Relaxed structures from a DFT study of interstitial H in amorphous In-Ga oxide (In:Ga = 2:1)

They can include metastable forms and reference structures, such as a clean host or a free molecule. Learned potentials proposed many of the starting structures, and made any amorphous part.

A periodic cell (Ga24HIn48O108, charge +1), relaxed in r2SCAN:
181
Lattice="13.2038 0 0 0 13.2038 0 0 0 13.2038" pbc="T T T"
O 11.037 3.055 0.039
In 4.09 5.535 0.025
In 2.398 1.531 0.154
O 0.113 5.741 0.174
In 7.806 5.326 0.253
In 5.479 2.494 0.391
In 6.566 8.2 0.511
O 10.13 5.623 0.642
Ga 4.78 10.903 0.643
O 5.82 4.475 0.75
In 10.404 12.541 0.738
O 8.902 0.772 0.784
In 10.198 7.701 0.805
In 12.498 10.152 0.824
O 2.976 10.44 0.805
Ga 12.252 1.954 0.981
O 8.417 3.528 1.143
Ga 1.889 11.901 1.14
Ga 2.837 8.655 1.241
O 12.104 8.22 1.306
O 3.579 2.687 1.468
O 6.176 0.989 1.649
O 6.744 6.55 1.95
O 2.609 0.17 2.036
In 0.057 6.585 2.009
O 3.787 5.353 2.092
O 10.892 11.023 2.101
O 0.545 11.2 2.143
In 10.149 4.217 2.239
O 7.204 9.271 2.285
O 11.567 0.577 2.409
O 1.493 8.132 2.443
O 5.202 11.273 2.416
O 4.21 8.379 2.483
O 11.948 3.029 2.574
In 7.992 1.302 2.701
Ga 5.644 5.182 2.685
Ga 2.81 3.784 2.795
O 9.597 8.209 2.793
In 9.045 10.313 2.811
H 7.231 12.001 2.788
In 4.725 0.025 2.89
O 8.16 12.278 2.854
O 11.707 5.612 2.982
Ga 7.955 7.383 3.135
O 1.472 5.283 3.202
O 1.432 2.586 3.324
O 8.845 5.693 3.489
In 12.337 12.152 3.508
O 9.429 2.485 3.586
O 6.691 3.924 3.589
In 3.091 6.843 3.566
Ga 1.986 0.913 3.738
In 5.519 9.564 3.74
Ga 11.091 1.693 3.88
In 13.168 4.017 4.118
O 4.912 6.047 4.229
In 0.837 9.26 4.157
O 6.283 0.702 4.265
O 3.847 3.432 4.352
O 3.505 0.256 4.58
In 10.674 6.493 4.589
O 7.049 8.05 4.627
O 12.488 10.489 4.66
O 0.754 13.165 4.696
In 5.705 2.599 4.891
Ga 8.059 4.552 4.887
O 12.372 7.947 4.903
O 9.634 10.409 4.851
O 11.185 0.039 4.979
O 2.415 10.298 5.036
O 6.587 10.948 5.064
O 1.999 7.651 5.181
O 12.071 2.533 5.29
Ga 11.187 9.351 5.464
O 12.204 5.296 5.558
Ga 5.708 6.915 5.629
O 4.742 8.544 5.578
Ga 6.808 12.695 5.641
O 9.616 4.996 5.803
O 8.427 0.34 5.932
In 7.945 9.508 5.914
O 7.504 3.039 5.958
O 9.807 7.949 5.971
O 1.397 4.524 6.112
O 7.13 5.772 6.127
In 2.462 12.158 6.098
In 3.404 4.223 6.244
In 0.478 6.593 6.181
Ga 3.129 9.053 6.343
In 9.991 12.166 6.331
In 12.71 0.723 6.41
In 11.115 3.924 6.837
O 4.915 2.845 6.888
O 4.651 5.787 6.94
O 11.219 10.255 7.099
Ga 8.367 1.831 7.166
O 8.509 11.045 7.329
O 5.976 13.089 7.285
O 3.058 0.557 7.415
In 8.836 6.575 7.407
O 3.335 10.643 7.392
O 0.755 12.355 7.406
O 10.132 2.251 7.563
O 0.604 1.94 7.704
O 7.703 8.45 7.746
Ga 4.711 1.155 7.753
Ga 0.987 3.72 7.844
In 6.261 4.455 7.751
O 2.633 7.946 7.794
O 11.324 12.954 7.859
O 13.14 7.268 8.021
O 12.614 4.437 8.265
O 10.124 5.143 8.347
O 2.666 4.249 8.483
In 9.72 9.573 8.46
In 12.566 11.234 8.509
O 7.512 3.024 8.588
O 8.363 0.546 8.711
In 3.753 6.367 8.758
In 7.255 11.934 8.842
O 7.469 5.767 8.887
In 1.569 0.505 8.964
Ga 1.235 8.069 9.091
O 5.763 10.431 9.053
Ga 3.946 10.734 9.08
O 10.113 7.674 9.18
In 10.419 1.105 9.338
In 11.793 6.114 9.283
Ga 6.803 8.877 9.374
O 4.939 1.689 9.541
O 0.645 9.767 9.535
O 5.05 4.88 9.72
O 5.266 7.662 9.666
O 11.135 10.367 9.847
In 8.872 4.419 9.851
O 8.267 10.29 9.917
O 3.167 12.346 9.884
In 7.171 1.683 10.13
In 3.597 3.343 10.302
O 2.44 7.086 10.268
O 0.222 12.38 10.276
O 1.848 2.071 10.412
O 12.18 1.545 10.523
Ga 6.415 6.174 10.532
O 9.25 2.51 10.648
O 3.296 9.894 10.593
O 12.99 7.23 10.665
O 7.593 7.754 10.664
O 6.599 12.867 10.699
O 13.052 4.441 11.014
O 10.285 5.755 11.013
Ga 9.38 7.447 10.953
O 10.231 12.925 10.955
In 4.543 0.095 11.097
In 12.329 9.153 11.098
Ga 0.252 2.659 11.203
In 1.68 11.105 11.181
O 7.5 4.868 11.443
In 4.085 8.22 11.429
In 9.663 10.874 11.381
Ga 12.06 13.043 11.429
In 1.261 5.999 11.675
O 2.873 4.606 11.875
O 10.393 8.649 11.987
O 4.077 1.891 12.099
O 5.492 6.763 12.249
O 7.018 1.813 12.252
O 0.653 9.756 12.444
In 11.596 4.934 12.489
O 11.499 11.177 12.49
In 9.113 2.416 12.713
O 1.982 12.692 12.687
O 5.28 9.478 12.84
In 7.217 12.922 12.903
O 5.131 12.464 12.984
O 0.578 2.441 13.109
O 2.879 7.411 13.081
O 8.334 7.375 13.123
O 8.615 11.401 13.127
O 12.082 0.37 13.19

A periodic cell (Ga24HIn48O108, charge +1), relaxed in HSE06:
181
Lattice="13.2038 0 0 0 13.2038 0 0 0 13.2038" pbc="T T T"
O 11.026 3.069 0.012
In 4.091 5.551 0.039
In 2.388 1.539 0.159
In 7.78 5.349 0.242
O 0.119 5.76 0.151
In 5.458 2.502 0.404
In 6.571 8.213 0.544
O 10.166 5.646 0.632
Ga 4.789 10.92 0.662
In 10.374 12.537 0.711
O 8.867 0.769 0.767
O 5.811 4.48 0.754
In 10.2 7.707 0.788
In 12.485 10.165 0.809
O 2.985 10.455 0.842
Ga 12.219 1.952 0.962
O 8.432 3.585 1.114
Ga 1.896 11.919 1.135
O 12.101 8.236 1.283
Ga 2.843 8.669 1.276
O 3.532 2.739 1.433
O 6.118 1.062 1.728
O 2.616 0.184 2.041
In 0.049 6.593 1.983
O 6.737 6.564 1.976
O 3.794 5.369 2.103
O 10.853 11.044 2.078
O 0.507 11.258 2.08
In 10.142 4.243 2.223
O 7.193 9.294 2.303
O 11.604 0.586 2.394
O 5.204 11.287 2.436
O 1.478 8.13 2.46
O 4.183 8.4 2.544
O 11.916 3.046 2.554
In 7.974 1.237 2.701
Ga 5.637 5.202 2.703
H 7.189 11.955 2.737
Ga 2.804 3.785 2.808
O 9.582 8.224 2.759
In 9.046 10.308 2.829
O 8.109 12.247 2.826
In 4.715 0.019 2.936
O 11.716 5.634 2.981
Ga 7.97 7.378 3.147
O 1.464 5.263 3.183
O 1.437 2.577 3.359
O 9.412 2.432 3.53
O 8.868 5.698 3.504
In 12.329 12.143 3.491
O 6.69 3.97 3.619
In 3.078 6.832 3.572
Ga 1.961 0.89 3.745
In 5.533 9.564 3.752
Ga 11.078 1.679 3.856
In 13.153 3.997 4.085
O 4.891 6.054 4.25
In 0.824 9.2 4.214
O 6.251 0.696 4.313
O 3.864 3.428 4.355
O 3.459 0.2 4.59
In 10.698 6.468 4.612
O 7.059 8.049 4.635
O 12.441 10.424 4.555
O 0.722 13.147 4.691
In 5.73 2.618 4.892
Ga 8.058 4.573 4.906
O 9.61 10.395 4.862
O 11.172 0.017 4.956
O 12.376 7.919 4.967
O 2.35 10.269 5.114
O 6.574 10.944 5.095
O 2 7.607 5.195
O 12.051 2.513 5.268
O 12.224 5.251 5.544
Ga 11.172 9.335 5.463
Ga 5.708 6.916 5.635
O 4.758 8.553 5.596
Ga 6.792 12.691 5.672
O 9.627 4.996 5.813
In 7.931 9.512 5.927
O 8.417 0.327 5.951
O 7.524 3.038 5.95
O 9.811 7.93 5.96
O 1.43 4.52 6.126
O 7.131 5.779 6.145
In 2.467 12.144 6.132
In 3.427 4.225 6.245
In 0.488 6.544 6.186
In 9.988 12.166 6.322
In 12.706 0.714 6.389
Ga 3.154 9.06 6.374
In 11.117 3.911 6.837
O 4.93 2.848 6.886
O 4.658 5.782 6.959
O 11.23 10.257 7.085
Ga 8.364 1.834 7.167
O 8.523 11.045 7.334
O 5.975 13.091 7.314
O 3.07 0.545 7.438
In 8.847 6.577 7.413
O 3.381 10.653 7.41
O 0.758 12.353 7.411
O 10.125 2.258 7.572
O 0.612 1.925 7.675
O 7.721 8.456 7.748
Ga 4.714 1.167 7.767
Ga 1 3.703 7.835
In 6.259 4.47 7.777
O 2.671 7.955 7.813
O 11.327 12.953 7.829
O 13.19 7.217 8.025
O 12.621 4.418 8.249
O 10.133 5.139 8.348
In 9.738 9.578 8.446
O 2.669 4.238 8.492
In 12.571 11.235 8.504
O 7.505 3.033 8.587
O 8.352 0.56 8.716
In 3.776 6.379 8.776
In 7.271 11.939 8.845
O 7.485 5.769 8.891
In 1.569 0.511 8.956
O 10.134 7.674 9.14
Ga 1.258 8.065 9.085
O 5.788 10.437 9.084
Ga 3.973 10.743 9.104
In 10.412 1.102 9.321
In 11.813 6.095 9.266
Ga 6.828 8.881 9.382
O 0.651 9.755 9.519
O 4.934 1.713 9.553
O 5.055 4.893 9.722
O 5.284 7.671 9.694
In 8.879 4.419 9.85
O 11.161 10.339 9.831
O 8.295 10.293 9.903
O 3.186 12.348 9.905
In 7.166 1.701 10.128
In 3.587 3.355 10.299
O 2.448 7.086 10.276
O 0.232 12.376 10.27
O 1.841 2.077 10.396
O 12.178 1.534 10.49
Ga 6.429 6.189 10.541
O 3.303 9.896 10.607
O 9.229 2.511 10.659
O 12.988 7.211 10.656
O 7.627 7.753 10.66
O 6.587 12.89 10.678
Ga 9.417 7.443 10.904
O 10.246 12.889 10.88
O 13.056 4.425 11.02
O 10.301 5.752 10.992
In 4.541 0.116 11.109
In 12.35 9.133 11.081
Ga 0.24 2.641 11.193
In 1.686 11.11 11.175
O 7.514 4.887 11.438
In 9.691 10.858 11.356
Ga 12.047 13.038 11.401
In 4.095 8.231 11.454
In 1.261 5.978 11.651
O 2.895 4.631 11.869
O 10.405 8.634 11.963
O 4.066 1.89 12.113
O 6.998 1.816 12.256
O 5.498 6.77 12.262
O 0.634 9.784 12.422
In 11.602 4.941 12.48
O 11.486 11.182 12.486
In 9.095 2.434 12.723
O 2.003 12.699 12.685
In 7.232 12.919 12.825
O 5.278 9.476 12.884
O 5.173 12.46 12.979
O 11.991 0.398 13.145
O 0.558 2.399 13.095
O 2.91 7.439 13.109
O 8.621 11.423 13.061
O 8.32 7.381 13.164

A periodic cell (Ga24HIn48O108, charge +1), relaxed in r2SCAN:
181
Lattice="13.2038 0 0 0 13.2038 0 0 0 13.2038" pbc="T T T"
O 12.287 0.438 0.017
In 4.074 5.534 0.039
In 7.278 9.059 0.046
O 11.028 2.981 0.061
O 0.005 5.718 0.114
O 8.486 7.444 0.052
In 2.41 1.499 0.159
In 7.667 5.412 0.298
In 5.491 2.466 0.382
O 9.895 5.397 0.517
O 8.909 0.574 0.63
Ga 4.702 10.839 0.605
O 2.906 10.357 0.742
O 5.781 4.44 0.753
In 12.417 10.144 0.82
In 10.629 12.702 0.881
Ga 12.359 2.059 1.022
In 10.316 7.386 1.1
Ga 1.87 11.861 1.105
O 8.312 3.32 1.216
O 12.155 8.201 1.243
Ga 2.822 8.6 1.309
O 3.622 2.604 1.489
O 6.192 0.901 1.582
O 6.7 6.511 1.939
O 2.631 0.098 2.023
In 0.078 6.507 1.983
O 3.769 5.316 2.118
O 0.5 11.216 2.099
O 7.296 9.328 2.227
O 10.901 11.077 2.163
In 10.061 4.183 2.258
O 11.703 0.651 2.449
O 5.095 11.193 2.381
O 1.448 8.064 2.488
In 8.002 1.399 2.553
O 11.968 3.157 2.609
O 11.389 5.952 2.641
O 4.093 8.377 2.634
Ga 5.633 5.2 2.708
Ga 2.848 3.721 2.776
O 9.584 8.208 2.931
In 9.072 10.357 2.866
O 8.29 12.389 2.877
In 4.77 13.161 2.876
Ga 7.848 7.465 3.014
O 1.429 5.202 3.151
O 1.463 2.481 3.251
H 7.486 12.152 3.364
O 8.779 5.684 3.464
O 9.461 2.454 3.586
O 6.664 3.924 3.609
In 3.036 6.781 3.619
In 12.401 12.133 3.564
Ga 2.033 0.822 3.719
In 5.504 9.556 3.703
Ga 11.1 1.684 3.922
In 0.111 3.853 4.193
In 0.793 9.14 4.234
O 6.278 0.704 4.252
O 4.867 6.006 4.28
O 3.815 3.375 4.371
In 10.574 6.569 4.501
O 3.528 0.148 4.574
O 6.989 8.092 4.573
O 12.48 10.442 4.673
O 0.776 13.154 4.732
In 5.711 2.594 4.901
Ga 8.008 4.627 4.9
O 9.626 10.446 4.893
O 11.189 0.019 4.98
O 12.288 7.916 4.963
O 6.636 11.01 4.969
O 2.327 10.237 5.111
O 1.922 7.526 5.245
O 12.086 2.485 5.334
O 12.148 5.243 5.273
Ga 11.155 9.36 5.512
Ga 5.665 6.942 5.637
O 4.728 8.569 5.619
Ga 6.782 12.733 5.676
O 9.58 5.098 5.814
In 7.918 9.51 5.91
O 8.401 0.383 5.971
O 7.505 3.099 5.979
O 1.377 4.412 6.044
O 9.745 8.001 6.004
In 2.452 12.135 6.122
In 3.407 4.227 6.249
O 7.101 5.834 6.157
In 0.336 6.479 6.21
In 9.953 12.191 6.34
Ga 3.112 9.05 6.388
In 12.692 0.703 6.454
In 11.076 3.971 6.765
O 4.921 2.851 6.893
O 4.623 5.796 6.955
O 11.193 10.291 7.127
Ga 8.364 1.884 7.185
O 8.457 11.07 7.318
O 5.929 13.089 7.3
O 3.002 0.608 7.398
In 8.826 6.615 7.434
O 3.354 10.658 7.41
O 0.738 12.361 7.427
O 10.137 2.299 7.564
Ga 4.669 1.17 7.752
O 0.482 1.951 7.815
Ga 0.967 3.699 7.83
In 6.252 4.491 7.772
O 2.645 7.976 7.845
O 7.684 8.482 7.774
O 11.288 12.973 7.877
O 12.675 4.681 8.001
O 13.081 7.389 7.976
O 10.127 5.147 8.351
O 2.632 4.236 8.459
In 9.693 9.613 8.478
In 12.549 11.249 8.531
O 7.509 3.067 8.612
O 8.348 0.581 8.728
In 3.761 6.394 8.778
O 7.469 5.823 8.938
In 7.234 11.956 8.851
In 1.552 0.504 8.985
Ga 1.217 8.068 9.097
O 5.755 10.446 9.092
Ga 3.937 10.705 9.111
In 11.766 6.175 9.25
O 10.07 7.706 9.202
In 10.407 1.139 9.351
Ga 6.795 8.894 9.4
O 4.912 1.69 9.538
O 0.647 9.783 9.537
O 5.292 7.68 9.647
O 5.042 4.856 9.679
In 8.869 4.461 9.88
O 8.271 10.342 9.92
O 11.13 10.417 9.868
O 3.134 12.33 9.869
In 7.14 1.699 10.13
In 3.587 3.352 10.304
O 2.436 7.074 10.282
O 0.191 12.404 10.296
O 1.854 2.061 10.427
O 12.161 1.588 10.557
Ga 6.385 6.178 10.557
O 13.023 7.233 10.606
O 3.304 9.879 10.643
O 9.254 2.551 10.658
O 6.559 12.875 10.693
O 7.578 7.873 10.825
O 13.009 4.429 10.933
O 10.309 5.808 10.994
Ga 9.398 7.499 11.027
O 10.216 12.979 10.998
In 4.499 0.086 11.088
In 12.3 9.12 11.062
Ga 0.275 2.671 11.215
In 1.66 11.095 11.165
In 9.67 10.915 11.405
O 7.521 4.913 11.482
In 4.109 8.193 11.482
Ga 12.056 13.103 11.463
In 1.236 5.968 11.66
O 2.834 4.578 11.89
O 10.406 8.742 11.978
O 4.076 1.887 12.095
O 5.396 6.638 12.116
O 7.015 1.779 12.242
In 11.524 4.852 12.437
O 0.534 9.834 12.411
O 11.366 11.315 12.623
In 9.083 2.38 12.711
O 2.01 12.679 12.667
O 5.316 9.408 12.876
In 7.142 12.845 12.885
O 8.174 10.993 12.957
O 5.056 12.408 12.956
O 0.651 2.554 13.126
O 2.843 7.383 13.126

A periodic cell (Ga24HIn48O108, charge +1), relaxed in HSE06:
181
Lattice="13.2038 0 0 0 13.2038 0 0 0 13.2038" pbc="T T T"
O 11.01 3.014 0.029
In 4.076 5.548 0.047
O 0.018 5.742 0.102
O 8.483 7.486 0.131
In 7.3 9.099 0.103
In 2.397 1.512 0.158
In 7.668 5.445 0.307
In 5.466 2.48 0.382
O 9.904 5.425 0.535
O 8.885 0.587 0.584
Ga 4.731 10.876 0.627
O 5.78 4.449 0.754
In 12.397 10.153 0.81
O 2.941 10.393 0.807
In 10.588 12.697 0.879
Ga 12.315 2.061 0.992
Ga 1.87 11.881 1.105
O 8.321 3.341 1.204
In 10.313 7.389 1.155
O 12.144 8.21 1.223
Ga 2.845 8.627 1.343
O 3.577 2.65 1.461
O 6.147 0.972 1.641
O 2.629 0.117 2.031
In 0.087 6.522 1.968
O 6.721 6.506 1.967
O 0.462 11.265 2.046
O 3.774 5.333 2.124
O 10.866 11.085 2.16
In 10.057 4.192 2.257
O 7.314 9.357 2.269
O 11.685 0.64 2.434
O 5.182 11.242 2.394
In 7.995 1.411 2.508
O 1.45 8.072 2.498
O 11.95 3.154 2.586
Ga 5.632 5.209 2.721
O 11.413 5.966 2.66
O 4.088 8.42 2.692
Ga 2.842 3.73 2.794
H 7.304 12.105 2.771
O 8.229 12.374 2.832
In 9.075 10.369 2.926
In 4.742 13.183 2.913
Ga 7.859 7.467 3.04
O 9.585 8.213 2.968
O 1.418 5.192 3.138
O 1.472 2.484 3.303
O 9.455 2.422 3.543
O 8.808 5.672 3.48
O 6.664 3.949 3.631
In 3.042 6.782 3.621
In 12.384 12.117 3.551
Ga 1.996 0.804 3.73
In 5.527 9.569 3.733
Ga 11.089 1.662 3.908
In 0.09 3.845 4.177
O 6.219 0.706 4.292
O 4.864 6.023 4.283
In 0.795 9.099 4.279
O 3.832 3.395 4.381
In 10.589 6.554 4.524
O 3.473 0.101 4.581
O 6.995 8.086 4.592
O 12.45 10.384 4.587
O 0.736 13.134 4.723
In 5.727 2.611 4.909
Ga 8.011 4.635 4.919
O 9.62 10.445 4.927
O 12.294 7.892 5.016
O 11.179 13.202 4.967
O 6.603 10.96 5.051
O 1.919 7.487 5.234
O 2.286 10.214 5.185
O 12.066 2.47 5.313
O 12.153 5.216 5.289
Ga 11.155 9.346 5.52
Ga 5.664 6.935 5.646
O 4.739 8.564 5.643
Ga 6.787 12.715 5.645
O 9.585 5.104 5.833
In 7.918 9.5 5.939
O 8.399 0.361 5.974
O 7.525 3.086 5.965
O 9.746 7.994 6.008
O 1.382 4.41 6.052
O 7.096 5.825 6.177
In 0.355 6.448 6.195
In 2.46 12.121 6.154
In 3.407 4.217 6.268
In 9.954 12.19 6.344
In 12.691 0.689 6.435
Ga 3.149 9.067 6.428
In 11.063 3.956 6.773
O 4.929 2.849 6.893
O 4.619 5.785 6.971
O 11.225 10.279 7.125
Ga 8.356 1.871 7.176
O 8.491 11.056 7.337
O 5.955 13.093 7.295
O 3.03 0.576 7.424
In 8.833 6.612 7.445
O 3.391 10.667 7.44
O 0.745 12.355 7.431
O 10.123 2.292 7.565
Ga 4.691 1.164 7.754
O 0.518 1.92 7.765
Ga 0.965 3.675 7.817
In 6.241 4.498 7.796
O 7.696 8.474 7.785
O 2.668 7.977 7.854
O 11.296 12.969 7.854
O 12.644 4.592 8.035
O 13.138 7.291 7.988
O 10.121 5.142 8.362
O 2.626 4.211 8.453
In 9.723 9.613 8.473
In 12.562 11.248 8.531
O 7.497 3.068 8.603
O 8.341 0.586 8.724
In 3.792 6.421 8.795
In 7.247 11.954 8.833
O 7.472 5.813 8.947
In 1.561 0.504 8.977
Ga 1.233 8.051 9.095
O 5.777 10.451 9.122
Ga 3.962 10.713 9.144
In 11.785 6.136 9.244
O 10.097 7.7 9.162
In 10.395 1.128 9.334
Ga 6.825 8.899 9.414
O 4.908 1.705 9.541
O 0.653 9.763 9.527
O 5.035 4.868 9.683
O 5.309 7.696 9.674
In 8.866 4.46 9.883
O 8.292 10.335 9.907
O 11.158 10.403 9.856
O 3.147 12.331 9.898
In 7.134 1.71 10.116
In 3.57 3.364 10.293
O 2.441 7.069 10.287
O 0.198 12.402 10.295
O 1.837 2.072 10.405
O 12.149 1.577 10.525
Ga 6.403 6.192 10.573
O 13.018 7.216 10.602
O 9.228 2.548 10.654
O 3.312 9.883 10.667
O 6.552 12.893 10.661
O 7.614 7.852 10.817
O 10.22 12.941 10.941
O 13.002 4.423 10.953
O 10.318 5.805 10.987
Ga 9.433 7.5 10.971
In 12.319 9.104 11.049
In 4.501 0.112 11.092
Ga 0.252 2.659 11.2
In 1.66 11.101 11.164
In 9.689 10.886 11.388
Ga 12.035 13.1 11.44
O 7.544 4.936 11.499
In 4.133 8.213 11.513
In 1.233 5.945 11.635
O 2.849 4.6 11.887
O 10.412 8.743 11.928
O 4.058 1.89 12.099
O 5.397 6.642 12.121
O 6.989 1.786 12.231
In 11.527 4.885 12.447
O 0.514 9.867 12.398
O 11.332 11.315 12.639
In 9.062 2.412 12.701
O 2.015 12.691 12.672
In 7.166 12.849 12.79
O 5.343 9.431 12.916
O 8.172 11.006 12.916
O 5.1 12.423 12.944
O 0.625 2.518 13.106
O 12.2 0.458 13.19
O 2.894 7.424 13.157

A periodic cell (Ga24HIn48O108, charge -1), relaxed in r2SCAN:
181
Lattice="13.2038 0 0 0 13.2038 0 0 0 13.2038" pbc="T T T"
O 11.987 0.432 0.021
O 8.269 7.437 0.016
In 2.331 1.51 0.086
In 4.045 5.54 0.051
O 0.156 5.689 0.173
In 7.537 5.495 0.269
In 7.305 9.201 0.258
In 5.42 2.468 0.387
O 8.852 0.7 0.53
Ga 4.714 10.877 0.54
O 10.2 5.752 0.666
O 2.924 10.385 0.692
O 5.712 4.433 0.787
Ga 12.225 2.034 0.937
In 10.157 7.815 0.881
In 12.479 10.204 0.892
O 8.351 3.689 1.027
H 9.444 9.642 1.003
In 10.439 12.613 1.111
O 12.126 8.229 1.238
Ga 1.937 11.88 1.215
O 3.468 2.735 1.342
Ga 2.864 8.636 1.286
O 6.169 0.92 1.592
In 0.011 6.606 1.97
O 2.666 0.167 2.065
O 3.744 5.375 2.134
O 6.633 6.496 2.059
In 10.054 4.259 2.173
O 0.683 11.101 2.272
O 5.102 11.171 2.335
O 1.46 8.119 2.445
O 7.291 9.266 2.399
O 11.188 10.999 2.356
O 11.782 0.585 2.482
O 11.862 3.068 2.508
O 4.107 8.396 2.639
O 8.831 12.312 2.6
In 8.033 1.004 2.683
Ga 2.74 3.771 2.717
Ga 5.57 5.154 2.744
In 9.212 10.271 2.864
In 4.772 13.113 2.877
O 11.719 5.608 2.989
O 9.637 8.042 3.045
Ga 7.891 7.352 3.092
O 1.438 5.267 3.188
O 1.37 2.573 3.281
O 9.412 2.36 3.427
O 8.818 5.582 3.471
O 6.61 3.922 3.637
In 3.001 6.845 3.583
In 12.488 12.146 3.645
In 5.55 9.539 3.715
Ga 2.08 0.972 3.768
Ga 11.085 1.678 3.853
In 13.076 4.057 4.027
In 0.879 9.315 4.14
O 6.365 0.587 4.198
O 3.833 3.255 4.196
O 4.705 5.891 4.426
In 10.617 6.554 4.529
O 3.6 0.274 4.59
O 7.021 7.966 4.654
O 0.869 0.016 4.782
In 5.727 2.479 4.839
Ga 8.032 4.53 4.886
O 12.361 7.978 4.872
O 9.724 10.39 4.913
O 12.65 10.55 4.925
O 11.245 0.053 5.024
O 2.482 10.327 5.038
O 6.649 10.9 5.032
O 12.051 2.566 5.246
O 1.968 7.695 5.208
O 12.203 5.323 5.533
Ga 11.266 9.365 5.544
O 4.748 8.547 5.605
Ga 6.85 12.631 5.637
Ga 5.684 6.914 5.671
O 9.593 5.043 5.817
O 8.464 0.289 5.902
O 7.554 2.941 5.856
In 3.556 4.435 5.894
In 7.997 9.441 5.893
O 1.542 4.635 6.132
O 7.079 5.704 6.136
O 9.821 7.967 6.058
In 2.453 12.162 6.122
In 0.449 6.617 6.191
In 10.025 12.141 6.335
In 12.715 0.777 6.442
Ga 3.136 9.06 6.358
O 4.882 2.904 6.784
In 11.118 3.948 6.806
O 4.65 5.84 7.023
Ga 8.382 1.81 7.114
O 11.227 10.259 7.183
O 5.967 13.131 7.22
O 8.495 11.029 7.305
O 3.054 0.547 7.424
In 8.843 6.55 7.408
O 3.293 10.634 7.442
O 10.146 2.248 7.521
O 0.742 12.385 7.467
Ga 4.693 1.212 7.672
O 0.648 1.998 7.69
O 7.669 8.423 7.736
Ga 1.081 3.783 7.801
In 6.204 4.468 7.787
O 2.629 7.953 7.81
O 11.322 12.971 7.871
O 13.121 7.309 8.035
O 12.669 4.478 8.168
O 10.141 5.102 8.358
O 7.498 3.026 8.513
In 9.708 9.566 8.482
In 12.547 11.27 8.581
O 8.337 0.547 8.663
O 2.596 4.35 8.679
In 3.693 6.331 8.811
In 7.245 11.921 8.818
O 7.477 5.769 8.893
In 1.551 0.523 8.974
O 10.101 7.65 9.145
Ga 1.241 8.095 9.091
O 5.736 10.435 9.061
Ga 3.91 10.692 9.13
In 10.376 1.107 9.315
In 11.813 6.068 9.282
Ga 6.777 8.857 9.351
O 4.896 1.718 9.472
O 5.251 7.669 9.635
O 0.646 9.779 9.571
O 5.065 4.835 9.701
In 8.862 4.423 9.857
O 8.255 10.29 9.889
O 11.121 10.375 9.906
O 3.088 12.326 9.898
In 7.128 1.707 10.068
In 3.562 3.349 10.326
O 2.418 7.132 10.303
O 0.142 12.395 10.362
O 12.102 1.566 10.525
O 1.799 2.038 10.451
Ga 6.388 6.149 10.528
O 9.187 2.494 10.61
O 6.545 12.904 10.62
O 12.96 7.2 10.684
O 7.579 7.773 10.689
O 3.316 9.901 10.695
Ga 9.374 7.424 10.91
O 10.177 12.891 10.886
In 4.505 0.119 11.017
O 12.985 4.463 10.97
O 10.274 5.748 10.987
In 12.281 9.096 11.096
Ga 0.187 2.683 11.168
In 1.644 11.114 11.216
In 9.617 10.888 11.421
O 7.519 4.887 11.454
In 4.167 8.2 11.487
Ga 11.944 13.09 11.484
In 1.252 5.974 11.65
O 2.83 4.587 11.896
O 10.348 8.642 11.926
O 4.033 1.878 12.055
O 5.407 6.593 12.113
O 6.915 1.854 12.187
O 0.492 9.858 12.435
In 11.569 5 12.505
In 9.015 2.501 12.683
O 8.005 11.085 12.813
O 11.208 11.263 12.755
O 1.885 12.677 12.761
In 7.116 12.959 12.833
O 5.342 9.397 12.912
O 5.018 12.458 12.904
O 0.535 2.48 13.064
O 2.888 7.42 13.114
O 10.976 3.103 13.187
